Relaxed structures from a DFT study of gaseous Al(OH2); name: aquaaluminium

They can include metastable forms and fragments. An ion may have rearranged or come apart. Learned potentials proposed many of the starting structures.

The cation of Al(OH2) (1 Al, 2 H and 1 O atoms, charge +1, singlet), relaxed in ωB97X-D3(BJ):
4
pbc="F F F"
Al -0.893 0.299 -1.576
O 0.112 -0.038 0.198
H 0.443 -0.893 0.514
H 0.338 0.632 0.864

The anion of Al(OH2) (1 Al, 2 H and 1 O atoms, charge -1, singlet), relaxed in ωB97X-D3(BJ):
4
pbc="F F F"
Al -0.724 0.447 -0.386
O 0.773 -0.068 0.456
H 1.218 0.702 0.816
H -1.266 -1.082 -0.885
